Relaxed structures from a DFT study of these cases:
- Hf on In's site with added H near the interface of amorphous HfO2 on amorphous In2O3
- Hf on In's site near the interface of amorphous HfO2 on amorphous In2O3

They can include metastable forms and reference structures, such as a clean host or a free molecule. Learned potentials proposed many of the starting structures, and made any amorphous part.

A periodic cell (HHf41In51O158, charge +4), relaxed in r2SCAN:
251
Lattice="11 0 0 0 11 0 0 0 26.2338" pbc="T T T"
O 10.841 9.525 0.023
Hf 5.795 5.367 0.319
O 9.543 7.162 0.256
Hf 7.699 8.114 0.267
O 10.98 4.559 0.442
O 5.803 9.37 0.39
In 1.868 5.614 0.457
O 4.035 6.263 0.484
O 1.005 0.88 0.605
In 9.782 0.257 0.655
O 7.71 0.954 0.724
O 2.729 3.627 1.006
O 2.69 9.752 1.078
In 4.02 8.2 1.169
In 0.745 2.908 1.434
In 5.826 0.25 1.508
O 6.827 6.835 1.62
O 3.912 1.246 1.678
O 8.624 9.376 1.72
In 7.887 2.899 1.911
In 10.808 8.287 1.856
O 9.836 1.972 2.03
O 1.669 7.228 1.964
O 5.755 4.37 2.08
In 2.174 0.17 2.479
In 4.288 3.001 2.771
O 6.343 1.881 2.881
O 1.015 4.761 2.941
O 0.291 10.133 3.081
O 4.321 7.457 3.174
O 1.439 1.968 3.285
O 8.29 4.386 3.349
In 6.563 5.774 3.459
In 7.598 9.039 3.456
O 5.803 10.158 3.463
In 10.159 5.328 3.695
In 2.453 6.361 3.69
O 10.051 7.452 3.696
In 10.425 1.401 3.966
O 3.583 4.486 4.165
O 7.21 7.376 4.541
O 2.844 10.498 4.513
O 4.381 1.964 4.728
In 1.641 3.599 4.667
In 4.317 8.917 4.672
In 6.376 0.908 4.762
O 10.468 3.383 4.825
O 8.517 1.328 4.942
In 0.94 9.503 5.001
O 2.391 7.941 5.216
O 6.404 4.923 5.413
O 7.896 9.689 5.465
In 8.357 3.521 5.57
O 1.358 5.561 5.583
O 0.124 0.465 5.685
O 9.268 5.537 5.713
In 9.031 7.626 5.722
In 4.814 3.634 5.905
In 3.28 0.809 6.19
O 6.665 2.477 6.371
O 5.288 10.884 6.361
O 2.035 2.615 6.456
O 4.865 7.934 6.491
O 10.53 8.943 6.474
In 9.214 10.867 6.508
In 10.839 4.941 6.977
In 6.117 6.265 7.023
In 2.694 6.673 6.969
O 4.248 5.125 7.303
In 6.292 9.327 7.315
O 7.642 7.739 7.385
In 0.53 1.652 7.538
O 9.808 3.09 7.472
O 4.217 2.145 7.747
O 2.084 10.906 7.717
In 6.093 1.336 8.067
O 1.634 4.981 8.179
O 10.31 6.562 8.212
O 7.637 10.886 8.161
O 10.33 0.146 8.326
O 7.636 5.109 8.4
In 0.527 9.268 8.473
In 3.037 3.597 8.599
O 1.876 7.692 8.575
In 8.536 7.025 9.115
O 5.742 6.829 9.236
In 8.759 3.511 9.289
O 1.528 2.219 9.408
O 5.36 9.528 9.375
O 4.943 10.938 9.511
O 6.633 2.664 9.583
In 2.753 0.399 9.699
In 0.796 6.101 9.69
O 9.682 8.885 9.668
In 6.124 4.845 9.834
In 8.941 10.934 9.888
O 10.361 4.538 10.131
O 4.266 4.069 10.292
O 1.391 10.008 10.384
O 9.389 1.903 10.611
Hf 5.421 7.999 10.863
In 0.332 2.923 11.072
O 7.769 7.414 11.063
O 3.53 7.415 11.215
In 5.273 2.227 11.265
O 7.625 4.351 11.305
O 3.424 1.398 11.423
O 0.453 7.166 11.431
O 1.663 4.719 11.479
In 9.649 8.349 11.748
In 1.913 8.656 11.827
In 3.571 5.339 11.943
O 8.811 10.313 11.935
O 5.636 6.115 11.952
O 6.774 1.163 12.127
In 8.27 2.644 12.385
O 5.705 8.926 12.638
In 7.802 5.887 12.682
O 0.769 1.636 12.772
O 10.111 3.791 12.892
In 0.196 5.557 12.89
H 5.521 6.275 12.914
O 4.501 3.58 12.992
In 2.785 2.348 13.214
O 0.153 9.114 13.209
In 7.037 10.374 13.227
O 9.48 6.904 13.327
O 3.055 9.185 13.456
In 10.231 10.935 13.46
O 9.171 1.619 14.006
O 3.877 6.099 14.02
O 7.102 3.341 14.128
O 1.538 3.951 14.151
O 6.647 5.917 14.399
O 3.578 1.048 14.603
Hf 10.995 2.693 14.596
O 8.794 9.479 14.578
O 0.717 6.438 14.728
Hf 4.332 8.163 14.656
Hf 5.386 4.236 14.798
In 2.137 10.508 14.762
O 6.825 0.387 15.081
Hf 10.387 8.044 15.127
O 0.404 0.602 15.159
O 6.156 8.419 15.317
Hf 2.386 5.518 15.489
Hf 7.883 2.22 15.658
O 9.558 3.66 15.653
O 1.136 8.902 15.671
O 3.537 3.848 15.819
O 3.792 9.775 16.032
O 9.079 6.533 16.128
Hf 4.857 0.665 16.205
O 3.306 7.238 16.212
O 5.839 2.629 16.254
Hf 7.05 6.881 16.301
Hf 8.046 10.082 16.458
O 9.11 0.829 16.592
O 0.846 2.552 16.558
O 5.653 5.374 16.596
O 9.864 9.109 16.887
Hf 9.288 4.807 17.285
O 1.778 5.106 17.342
Hf 2.252 8.607 17.339
Hf 0.057 0.896 17.418
O 6.245 10.847 17.445
O 7.967 3.267 17.506
O 7.38 8.444 17.53
O 3.561 1.179 17.602
Hf 2.526 3.159 17.647
O 1.319 10.4 17.932
Hf 6.189 4.064 17.999
O 0.712 7.493 18.05
O 7.563 5.706 18.181
O 4.355 3.483 18.515
O 10.578 4.529 18.719
O 8.513 10.286 18.794
O 1.442 1.735 18.919
Hf 10.107 8.684 18.922
O 10.007 1.635 19.024
O 3.147 9.112 19.133
Hf 6.541 9.727 19.085
Hf 1.201 5.871 19.325
Hf 2.873 0.199 19.401
O 5.781 7.931 19.409
O 2.091 3.94 19.609
O 3.125 6.329 19.551
O 8.965 7.357 19.806
O 4.926 10.777 19.885
O 6.092 4.528 20.047
Hf 0.175 3.002 20.124
Hf 7.096 6.478 20.192
O 10.515 10.045 20.33
Hf 8.909 0.614 20.43
Hf 4.067 3.719 20.507
O 0.407 7.558 20.528
Hf 3.988 7.741 20.495
O 7.18 1.844 20.586
O 3.634 1.748 20.763
O 7.169 10.29 21.037
O 0.249 4.984 21.129
O 8.418 5.195 21.21
O 1.93 10.797 21.222
O 9.551 2.528 21.341
Hf 5.598 0.823 21.508
O 5.426 6.69 21.463
Hf 7.432 3.551 21.807
Hf 9.859 6.597 21.817
Hf 0.835 9.163 21.766
O 1.06 2.521 21.968
O 3.163 4.749 21.955
O 7.774 7.615 21.988
O 2.738 8.149 22.018
O 5.349 2.905 22.114
O 9.269 0.184 22.396
O 9.982 8.576 22.633
Hf 2.461 1.137 22.826
O 4.25 10.991 22.753
Hf 8.023 9.594 22.897
Hf 1.295 4.497 22.971
O 6.435 4.853 23.149
O 0.689 6.541 23.089
Hf 10.203 1.84 23.288
Hf 6.387 6.876 23.34
O 6.771 0.375 23.543
O 8.175 2.837 23.506
Hf 4.419 4.431 23.598
O 6.112 8.906 23.603
O 0.796 0.649 23.832
O 2.999 2.857 23.806
O 1.131 9.091 23.843
O 9.282 6.305 23.87
O 4.474 6.489 23.874
O 10.743 3.713 23.983
Hf 2.572 7.348 23.974
O 2.462 5.247 24.491
Hf 4.991 10.334 24.55
Hf 10.442 7.915 24.685
O 8.544 9.02 24.811
O 3.126 0.485 24.876
O 9.335 1.206 25.049
Hf 7.384 1.782 25.043
O 3.489 8.921 24.987
In 9.434 4.805 25.325
O 6.849 6.631 25.34
O 5.059 3.824 25.436
Hf 1.707 10.207 25.534
O 1.235 7.325 25.578
O 5.492 1.059 25.664
In 3.616 2.253 25.903
O 7.77 3.763 26.18

A periodic cell (HHf41In51O158, charge +4), relaxed in r2SCAN:
251
Lattice="11 0 0 0 11 0 0 0 26.2338" pbc="T T T"
O 7.806 3.693 0.008
O 10.875 9.51 0.015
O 9.554 7.134 0.242
Hf 7.726 8.128 0.232
Hf 5.771 5.362 0.348
O 5.835 9.399 0.345
O 0.018 4.583 0.485
In 1.888 5.649 0.479
O 4.035 6.303 0.51
In 9.828 0.244 0.628
O 1.077 0.852 0.578
O 7.746 0.902 0.763
O 2.767 3.652 1.003
O 2.737 9.709 1.094
In 4.147 8.227 1.222
In 0.811 2.892 1.405
In 5.779 0.28 1.453
O 3.851 1.25 1.643
O 6.765 7.005 1.679
O 8.688 9.318 1.71
In 10.797 8.295 1.846
O 9.949 1.972 1.926
O 1.617 7.227 1.997
In 7.966 2.791 2.072
O 5.715 4.47 2.131
In 2.171 0.153 2.463
O 6.189 1.916 2.765
In 4.29 2.999 2.761
O 1.142 4.76 2.969
O 0.266 10.162 3.081
O 8.391 4.564 3.163
O 4.3 7.506 3.246
O 1.448 1.949 3.301
In 6.662 5.802 3.437
In 7.504 9.033 3.353
O 5.716 10.137 3.361
In 10.265 5.3 3.646
In 2.481 6.385 3.696
O 10.154 7.438 3.743
In 10.406 1.388 3.919
O 8.367 1.826 4.217
O 3.65 4.435 4.242
O 2.752 10.518 4.539
O 7.222 7.432 4.591
In 6.456 0.84 4.667
In 1.703 3.562 4.686
In 4.295 8.991 4.741
O 4.44 1.868 4.759
O 10.547 3.393 4.824
In 0.886 9.501 4.988
O 7.917 10.175 5.1
O 2.349 7.961 5.257
O 6.552 4.812 5.374
In 8.43 3.508 5.522
O 1.433 5.527 5.624
In 9.093 7.561 5.617
O 10.859 0.452 5.717
O 9.33 5.517 5.733
In 4.941 3.534 5.893
In 3.289 0.76 6.218
O 5.173 10.575 6.315
O 6.809 2.264 6.353
O 2.01 2.571 6.508
O 4.785 7.723 6.459
O 10.506 8.894 6.519
In 9.12 10.599 6.669
In 6.263 6.233 6.908
In 2.865 6.569 6.879
In 10.895 4.968 7.02
O 7.708 7.894 7.25
O 4.414 5.025 7.32
In 0.428 1.64 7.503
O 9.774 3.144 7.467
In 5.975 9.117 7.628
O 4.275 2.099 7.67
O 1.999 10.876 7.736
In 6.132 1.284 8.077
O 1.756 5.072 8.202
O 10.423 6.613 8.3
O 7.53 10.705 8.25
O 10.251 0.151 8.38
O 7.615 5.237 8.423
In 3.052 3.534 8.531
O 2.043 7.748 8.532
In 0.496 9.297 8.522
O 5.795 7.174 9.04
In 8.55 7.15 9.041
H 2.743 8.023 9.15
In 8.699 3.537 9.313
O 1.492 2.218 9.375
O 4.844 0.065 9.534
O 6.637 2.711 9.512
O 5.129 9.624 9.532
In 2.679 0.436 9.745
O 9.69 8.917 9.698
In 6.062 4.989 9.807
In 0.818 5.959 9.802
In 8.866 10.95 9.962
O 10.405 4.433 10.067
O 4.252 4.051 10.225
O 1.453 9.907 10.377
O 9.357 1.898 10.625
Hf 5.428 7.962 10.932
O 7.729 7.484 11.009
In 0.328 2.862 11.104
O 3.462 7.435 11.11
In 5.257 2.281 11.224
O 7.662 4.381 11.267
O 3.392 1.456 11.432
O 0.414 7.15 11.429
O 1.676 4.735 11.519
O 5.609 6.054 11.64
In 9.602 8.314 11.781
In 1.878 8.613 11.926
In 3.629 5.35 11.968
O 8.779 10.288 11.974
O 6.76 1.187 12.075
In 8.253 2.694 12.4
In 7.563 5.97 12.649
O 5.716 8.89 12.7
O 0.782 1.573 12.785
O 10.154 3.721 12.865
In 0.12 5.537 12.917
O 4.519 3.577 12.987
In 2.795 2.357 13.248
O 0.126 9.082 13.214
In 7.003 10.418 13.227
O 9.38 6.845 13.304
O 3.076 9.129 13.502
In 10.209 10.91 13.502
O 9.15 1.611 14.001
O 3.847 6.077 14.021
O 7.107 3.395 14.138
O 1.527 3.921 14.17
O 6.573 5.986 14.448
O 3.586 1.027 14.607
Hf 10.997 2.654 14.608
O 8.801 9.463 14.591
O 0.685 6.422 14.721
Hf 4.404 8.103 14.655
Hf 5.373 4.283 14.801
In 2.159 10.483 14.799
O 6.817 0.398 15.077
O 0.406 0.569 15.17
Hf 10.373 8.034 15.154
O 6.19 8.469 15.403
Hf 2.367 5.512 15.488
O 9.571 3.655 15.646
Hf 7.879 2.228 15.658
O 1.138 8.869 15.674
O 3.535 3.855 15.817
O 3.809 9.757 16.046
O 9.089 6.53 16.149
Hf 4.862 0.655 16.215
O 3.324 7.218 16.21
O 5.843 2.63 16.256
Hf 7.061 6.879 16.345
Hf 8.037 10.071 16.464
O 9.104 0.825 16.583
O 0.847 2.524 16.567
O 5.655 5.373 16.632
O 9.88 9.127 16.895
Hf 9.303 4.791 17.292
O 1.766 5.095 17.344
Hf 2.274 8.591 17.343
Hf 0.056 0.873 17.433
O 6.252 10.827 17.447
O 7.98 3.258 17.505
O 3.571 1.181 17.606
O 7.439 8.43 17.58
Hf 2.527 3.152 17.656
O 1.359 10.399 17.91
Hf 6.196 4.048 18.01
O 0.718 7.489 18.058
O 7.583 5.689 18.195
O 4.356 3.479 18.52
O 10.582 4.521 18.735
O 8.52 10.296 18.801
O 1.447 1.723 18.929
Hf 10.1 8.667 18.926
O 10.014 1.633 19.031
O 3.155 9.096 19.144
Hf 6.553 9.719 19.1
Hf 1.206 5.865 19.337
Hf 2.886 0.189 19.403
O 5.793 7.918 19.415
O 2.095 3.932 19.615
O 3.137 6.311 19.553
O 8.979 7.334 19.825
O 4.939 10.776 19.882
Hf 0.186 2.995 20.138
O 6.095 4.52 20.054
Hf 7.106 6.464 20.207
O 10.532 10.03 20.317
Hf 8.918 0.613 20.435
Hf 4.073 3.714 20.514
O 0.42 7.539 20.537
Hf 4.003 7.72 20.5
O 7.194 1.838 20.589
O 3.643 1.743 20.765
O 7.179 10.282 21.043
O 0.261 4.975 21.146
O 8.422 5.181 21.226
O 1.941 10.789 21.221
O 9.561 2.526 21.352
Hf 5.61 0.82 21.514
O 5.446 6.684 21.485
Hf 7.446 3.534 21.828
Hf 9.867 6.583 21.829
Hf 0.85 9.151 21.763
O 1.072 2.52 21.982
O 3.173 4.745 21.967
O 7.789 7.606 21.997
O 2.751 8.128 22.018
O 5.358 2.897 22.119
O 9.29 0.176 22.393
O 9.999 8.565 22.631
O 4.26 10.969 22.736
Hf 2.471 1.123 22.827
Hf 8.036 9.595 22.9
Hf 1.301 4.491 22.996
O 0.686 6.532 23.119
O 6.45 4.833 23.169
Hf 10.217 1.836 23.297
Hf 6.429 6.851 23.364
O 6.781 0.363 23.544
O 8.188 2.82 23.523
Hf 4.431 4.428 23.606
O 6.148 8.881 23.629
O 0.811 0.641 23.827
O 3.009 2.851 23.817
O 1.155 9.083 23.832
O 9.278 6.287 23.882
O 4.51 6.479 23.897
O 10.757 3.705 24.02
Hf 2.608 7.347 23.979
O 2.483 5.25 24.501
Hf 5.027 10.341 24.531
Hf 10.474 7.895 24.672
O 8.586 9.026 24.806
O 3.153 0.467 24.864
O 9.355 1.187 25.046
O 3.525 8.921 24.964
Hf 7.423 1.809 25.106
In 9.44 4.804 25.387
O 6.882 6.594 25.383
O 5.054 3.847 25.463
Hf 1.761 10.164 25.541
O 5.511 1.09 25.649
O 1.274 7.35 25.582
In 3.607 2.248 25.893

A periodic cell (HHf41In51O158, charge +4), relaxed in r2SCAN:
251
Lattice="11 0 0 0 11 0 0 0 26.2338" pbc="T T T"
O 7.785 3.717 0.013
O 10.873 9.505 0.02
Hf 7.729 8.12 0.223
Hf 5.821 5.33 0.32
O 9.558 7.139 0.253
O 5.83 9.386 0.364
O 0.021 4.567 0.477
In 1.903 5.62 0.45
O 4.06 6.252 0.488
O 1.052 0.846 0.602
In 9.815 0.242 0.654
O 7.719 0.932 0.795
O 2.762 3.623 1
O 2.727 9.692 1.104
In 4.118 8.182 1.177
In 0.791 2.886 1.431
In 5.755 0.265 1.467
O 3.83 1.229 1.642
O 6.769 6.953 1.609
O 8.689 9.348 1.687
In 10.823 8.275 1.841
O 9.916 1.978 1.973
O 1.648 7.188 1.977
In 7.918 2.818 2.084
O 5.76 4.449 2.122
In 2.151 0.139 2.472
In 4.267 3.018 2.677
O 6.146 1.91 2.799
O 1.119 4.707 2.972
O 0.285 10.122 3.096
O 8.37 4.575 3.196
O 4.323 7.44 3.218
O 1.428 1.929 3.332
In 6.653 5.893 3.399
In 7.566 9.172 3.376
O 5.697 10.155 3.413
In 10.26 5.29 3.631
In 2.453 6.366 3.704
O 10.185 7.414 3.726
In 10.369 1.439 3.97
O 3.622 4.457 4.132
O 8.329 1.905 4.281
O 7.272 7.531 4.534
O 2.801 10.51 4.565
In 6.413 0.903 4.705
In 1.722 3.531 4.71
In 4.288 8.937 4.678
O 4.376 1.932 4.846
O 10.576 3.411 4.909
In 0.911 9.52 5.016
O 7.938 10.305 5.089
O 2.352 7.951 5.245
O 6.523 5.002 5.345
In 8.38 3.596 5.528
O 1.475 5.513 5.614
In 9.106 7.561 5.61
O 10.893 0.482 5.73
In 4.912 3.733 5.712
O 9.319 5.523 5.713
In 3.295 0.734 6.28
O 6.656 2.485 6.328
O 5.26 10.793 6.447
O 4.785 7.864 6.488
O 10.505 8.893 6.494
O 2.109 2.559 6.577
In 9.168 10.597 6.679
In 10.893 4.916 6.973
In 6.211 6.324 6.953
In 2.746 6.656 6.983
O 7.704 7.949 7.247
O 4.367 5.008 7.299
In 0.418 1.63 7.548
O 9.743 3.128 7.489
In 6.009 9.221 7.665
O 1.965 10.817 7.712
In 6.116 1.361 7.978
O 7.555 10.834 8.117
O 1.698 4.98 8.19
O 10.369 6.557 8.216
O 4.073 1.623 8.329
O 10.26 0.114 8.423
O 7.578 5.269 8.427
In 3.06 3.5 8.515
In 0.558 9.259 8.579
O 1.984 7.671 8.666
O 5.77 7.226 9.017
In 8.57 7.155 9.019
In 8.674 3.56 9.321
O 1.436 2.236 9.4
O 6.636 2.715 9.458
O 5.279 9.93 9.639
In 2.701 0.497 9.688
In 0.795 6.02 9.736
O 9.673 8.893 9.711
In 6.046 5.1 9.832
H 3.061 7.691 9.955
In 8.757 10.925 9.953
O 10.328 4.516 10.15
O 4.255 4.107 10.2
O 6.551 9.934 10.436
O 1.446 10.025 10.414
O 9.303 1.905 10.62
O 3.466 7.655 10.879
Hf 5.622 8.118 10.9
O 7.724 7.402 11.013
In 0.277 2.879 11.09
In 5.306 2.397 11.179
O 7.523 4.377 11.314
O 3.56 1.334 11.388
O 0.417 7.19 11.421
O 1.681 4.796 11.474
O 5.523 6.171 11.64
In 9.57 8.306 11.796
In 1.835 8.699 11.927
In 3.623 5.327 11.971
O 8.739 10.283 12.001
O 6.725 1.321 12.169
In 8.27 2.74 12.423
O 0.826 1.598 12.745
In 7.48 5.969 12.715
O 10.164 3.726 12.871
In 0.108 5.554 12.864
O 5.698 8.78 12.864
O 4.518 3.566 12.975
In 6.887 10.477 13.123
In 2.831 2.275 13.177
O 0.102 9.075 13.231
O 9.338 6.813 13.293
O 3.078 9.006 13.516
In 10.129 10.866 13.562
O 9.159 1.626 13.994
O 3.782 6.048 13.984
O 1.567 3.892 14.142
O 7.156 3.544 14.191
O 6.375 6.145 14.461
O 3.596 0.973 14.575
Hf 0.044 2.637 14.584
Hf 4.517 8.029 14.627
O 8.806 9.399 14.608
O 0.643 6.38 14.709
Hf 5.339 4.287 14.827
In 2.176 10.416 14.785
O 6.815 0.381 15.042
O 0.424 0.539 15.131
Hf 10.366 8.009 15.166
Hf 2.335 5.498 15.468
Hf 7.887 2.217 15.642
O 6.225 8.517 15.566
O 9.614 3.621 15.655
O 1.143 8.819 15.669
O 3.538 3.854 15.83
O 3.82 9.723 16.035
O 9.064 6.502 16.144
Hf 4.864 0.608 16.198
O 5.848 2.6 16.235
O 3.348 7.169 16.198
Hf 7.063 6.875 16.414
Hf 8.014 10.028 16.442
O 9.093 0.79 16.551
O 0.87 2.473 16.551
O 5.685 5.328 16.655
O 9.902 9.148 16.893
Hf 9.315 4.754 17.281
O 1.737 5.064 17.331
Hf 2.294 8.547 17.319
Hf 0.054 0.831 17.41
O 6.249 10.782 17.441
O 7.995 3.221 17.497
O 3.585 1.162 17.593
Hf 2.528 3.13 17.646
O 7.553 8.389 17.66
O 1.392 10.384 17.871
Hf 6.212 3.997 18.022
O 0.705 7.47 18.048
O 7.595 5.647 18.218
O 4.359 3.455 18.516
O 10.577 4.488 18.738
O 8.512 10.306 18.812
O 1.448 1.695 18.919
Hf 10.064 8.641 18.907
O 10.02 1.603 19.022
O 3.151 9.069 19.132
Hf 6.56 9.7 19.107
Hf 1.196 5.844 19.324
Hf 2.881 0.163 19.376
O 5.792 7.89 19.388
O 3.129 6.287 19.537
O 2.093 3.908 19.607
O 8.994 7.288 19.852
O 4.934 10.751 19.875
Hf 0.187 2.965 20.129
O 6.096 4.488 20.062
Hf 7.109 6.436 20.205
O 10.531 9.997 20.296
Hf 8.917 0.6 20.431
Hf 4.066 3.691 20.507
O 0.428 7.508 20.533
Hf 3.998 7.697 20.479
O 7.187 1.819 20.586
O 3.644 1.72 20.756
O 0.257 4.949 21.144
O 7.166 10.267 21.053
O 8.414 5.159 21.243
O 1.938 10.769 21.211
O 9.558 2.506 21.351
Hf 5.594 0.802 21.501
O 5.443 6.665 21.467
Hf 0.849 9.125 21.743
Hf 7.438 3.513 21.831
Hf 9.873 6.56 21.822
O 1.067 2.493 21.978
O 3.168 4.723 21.963
O 7.785 7.593 21.999
O 2.759 8.114 22.007
O 5.35 2.876 22.123
O 9.292 0.153 22.392
O 10.004 8.544 22.625
O 4.261 10.954 22.741
Hf 2.457 1.094 22.819
Hf 8.037 9.576 22.898
Hf 1.299 4.466 22.986
O 0.703 6.514 23.108
O 6.441 4.816 23.17
Hf 10.207 1.814 23.303
Hf 6.41 6.841 23.346
O 8.18 2.804 23.532
O 6.786 0.346 23.57
Hf 4.427 4.404 23.601
O 6.145 8.868 23.636
O 0.801 0.627 23.838
O 2.999 2.826 23.808
O 1.161 9.07 23.823
O 9.302 6.273 23.887
O 4.497 6.46 23.878
O 10.755 3.683 24.015
Hf 2.602 7.327 23.963
O 2.478 5.225 24.499
Hf 5.024 10.324 24.535
Hf 10.475 7.883 24.668
O 8.595 9.016 24.801
O 3.14 0.439 24.863
O 3.524 8.892 24.981
O 9.339 1.175 25.065
Hf 7.405 1.79 25.108
O 6.894 6.591 25.349
In 9.444 4.785 25.377
O 5.054 3.808 25.453
Hf 1.751 10.14 25.542
O 1.275 7.34 25.579
O 5.495 1.066 25.66
In 3.59 2.224 25.871

A periodic cell (HHf41In51O158, charge +3, net moment 1 μB), relaxed in r2SCAN:
251
Lattice="11 0 0 0 11 0 0 0 26.2338" pbc="T T T"
O 7.78 3.703 0.002
O 10.87 9.516 0.012
Hf 7.714 8.137 0.221
Hf 5.746 5.397 0.337
O 9.539 7.16 0.262
O 5.816 9.425 0.326
O 10.99 4.581 0.44
In 1.859 5.652 0.489
O 4.002 6.33 0.494
O 1.031 0.863 0.587
In 9.8 0.247 0.657
O 7.705 0.934 0.777
O 2.723 3.659 0.997
O 2.731 9.71 1.105
In 4.156 8.234 1.253
In 5.723 0.309 1.434
In 0.75 2.91 1.421
O 3.788 1.264 1.615
O 6.682 7.034 1.619
O 8.678 9.377 1.658
In 10.78 8.302 1.854
O 9.883 2 1.952
O 1.603 7.227 2.001
In 7.894 2.858 2.076
O 5.672 4.525 2.131
In 2.114 0.162 2.462
O 6.1 1.967 2.735
In 4.209 3.053 2.677
O 1.035 4.742 2.93
O 0.233 10.147 3.068
O 8.27 4.639 3.19
O 1.371 1.952 3.314
O 4.303 7.474 3.275
In 7.536 9.2 3.334
O 5.663 10.18 3.324
In 6.518 5.959 3.44
In 10.181 5.328 3.624
In 2.4 6.413 3.727
O 10.1 7.448 3.727
In 10.305 1.459 3.96
O 3.545 4.505 4.127
O 8.26 1.955 4.209
O 7.196 7.595 4.507
O 2.733 10.528 4.503
In 6.361 0.919 4.63
In 1.631 3.583 4.671
In 4.274 8.996 4.746
O 4.322 1.986 4.753
O 10.482 3.439 4.87
In 0.84 9.536 5.002
O 7.932 10.372 5.003
O 2.292 8.002 5.243
O 6.439 5.048 5.401
In 8.275 3.633 5.476
O 1.363 5.564 5.571
In 8.996 7.553 5.62
O 10.81 0.469 5.702
In 4.831 3.748 5.721
O 9.243 5.524 5.709
In 3.205 0.799 6.165
O 5.167 10.7 6.236
O 6.593 2.476 6.282
O 1.935 2.568 6.491
O 4.68 7.832 6.52
O 10.44 8.867 6.484
In 9.102 10.566 6.657
In 10.806 4.889 6.954
In 2.66 6.677 6.96
In 6.054 6.289 7.127
O 7.618 7.862 7.234
O 4.231 5.042 7.256
In 0.357 1.599 7.539
O 9.652 3.089 7.466
O 1.908 10.805 7.611
In 5.876 9.258 7.706
In 6.025 1.291 7.871
O 4.019 1.82 7.97
O 1.581 4.977 8.134
O 7.499 10.774 8.055
O 10.232 6.461 8.264
O 10.207 0.073 8.409
In 2.961 3.537 8.508
O 7.326 5.173 8.617
In 0.501 9.233 8.56
O 1.902 7.642 8.668
In 8.437 7.092 9.03
O 5.755 7.597 9.023
O 4.892 10.639 9.202
In 8.693 3.475 9.34
O 1.438 2.16 9.38
In 2.748 0.404 9.524
O 6.61 2.387 9.586
In 0.741 5.988 9.735
O 9.636 8.815 9.689
H 3.17 7.673 9.995
In 8.732 10.81 9.95
O 4.002 4.269 10.146
O 10.356 4.408 10.109
In 5.991 4.483 10.114
O 1.421 10.018 10.373
O 9.291 1.806 10.646
O 6.632 9.959 10.576
In 5.604 0.907 10.89
O 3.544 7.692 10.916
Hf 5.729 8.012 10.976
In 0.318 2.837 11.103
O 7.765 7.357 11.075
O 3.631 1.219 11.274
O 7.685 4.262 11.352
O 0.483 7.168 11.443
O 1.636 4.759 11.491
O 5.604 6.058 11.593
In 9.648 8.242 11.78
In 1.873 8.726 11.904
In 3.602 5.344 11.971
O 8.88 10.216 12.033
O 6.768 1.097 12.506
In 8.267 2.593 12.459
In 7.549 5.864 12.733
O 0.979 1.601 12.767
O 10.197 3.666 12.879
In 0.168 5.506 12.927
O 5.719 8.753 12.906
In 3.03 2.242 13.03
O 4.476 3.72 13.11
O 9.383 6.769 13.298
O 0.146 9.024 13.271
In 7.135 10.215 13.39
O 3.11 9.188 13.466
In 10.257 10.862 13.537
O 3.611 6.305 13.878
O 9.253 1.579 14.039
O 7.24 3.463 14.217
O 1.59 3.972 14.168
O 6.401 6.03 14.448
O 3.686 1.04 14.591
Hf 0.14 2.652 14.58
Hf 4.458 8.115 14.609
O 8.821 9.425 14.649
O 0.632 6.381 14.796
In 2.23 10.502 14.81
Hf 5.424 4.194 14.858
O 6.914 0.361 15.187
O 0.474 0.552 15.16
Hf 10.422 8.01 15.18
Hf 2.387 5.528 15.459
O 6.242 8.489 15.498
Hf 7.98 2.189 15.683
O 9.695 3.604 15.683
O 1.197 8.857 15.681
O 3.59 3.906 15.876
O 3.851 9.752 16.037
O 9.058 6.502 16.137
Hf 4.927 0.627 16.225
O 3.41 7.191 16.235
O 5.912 2.587 16.278
Hf 7.059 6.874 16.393
O 9.181 0.783 16.628
O 0.962 2.489 16.555
Hf 8.073 10.046 16.55
O 5.73 5.312 16.683
O 9.926 9.086 16.925
Hf 9.356 4.774 17.275
O 1.779 5.096 17.344
Hf 2.338 8.559 17.33
Hf 0.134 0.872 17.437
O 8.055 3.23 17.515
O 6.265 10.782 17.512
O 3.629 1.164 17.613
Hf 2.587 3.176 17.65
O 7.502 8.381 17.665
O 1.416 10.389 17.912
Hf 6.271 4 18.054
O 0.758 7.483 18.065
O 7.635 5.649 18.245
O 4.415 3.45 18.546
O 10.614 4.504 18.739
O 8.541 10.282 18.824
O 1.494 1.719 18.94
Hf 10.138 8.645 18.946
O 10.066 1.61 19.045
O 3.192 9.078 19.146
Hf 6.573 9.688 19.149
Hf 1.236 5.853 19.326
Hf 2.923 0.177 19.395
O 5.804 7.887 19.431
O 2.133 3.928 19.618
O 3.164 6.296 19.561
O 9.027 7.304 19.86
O 4.956 10.745 19.927
Hf 0.221 2.983 20.138
O 6.134 4.497 20.092
Hf 7.138 6.445 20.211
O 10.555 10.022 20.331
Hf 8.945 0.611 20.438
Hf 4.098 3.7 20.527
O 0.457 7.539 20.541
Hf 4.017 7.705 20.513
O 7.209 1.832 20.591
O 3.667 1.733 20.779
O 0.285 4.97 21.146
O 7.201 10.282 21.063
O 1.964 10.777 21.222
O 8.442 5.175 21.262
O 9.578 2.521 21.355
Hf 5.63 0.812 21.54
O 5.461 6.657 21.492
Hf 7.461 3.527 21.837
Hf 9.896 6.577 21.831
Hf 0.872 9.146 21.772
O 1.091 2.511 21.98
O 3.191 4.739 21.974
O 7.798 7.613 21.996
O 2.771 8.12 22.036
O 5.376 2.885 22.145
O 9.301 0.172 22.399
O 10.014 8.56 22.637
O 4.266 10.966 22.748
Hf 2.477 1.11 22.823
Hf 8.049 9.589 22.903
Hf 1.317 4.483 22.994
O 0.701 6.525 23.121
O 6.462 4.823 23.189
Hf 10.221 1.825 23.307
Hf 6.438 6.848 23.355
O 6.787 0.363 23.548
O 8.203 2.824 23.54
Hf 4.443 4.424 23.613
O 6.152 8.879 23.631
O 0.81 0.631 23.822
O 3.005 2.848 23.813
O 1.161 9.075 23.841
O 9.287 6.293 23.887
O 4.522 6.473 23.91
O 10.763 3.698 24.003
Hf 2.613 7.337 23.994
O 2.486 5.243 24.507
Hf 5.022 10.329 24.543
Hf 10.472 7.899 24.684
O 8.588 9.031 24.804
O 3.136 0.46 24.865
O 3.521 8.919 24.969
O 9.347 1.18 25.061
Hf 7.412 1.806 25.113
In 9.413 4.78 25.347
O 6.899 6.591 25.365
O 5.024 3.853 25.482
O 5.487 1.104 25.629
O 1.265 7.348 25.59
Hf 1.753 10.156 25.551
In 3.568 2.255 25.873
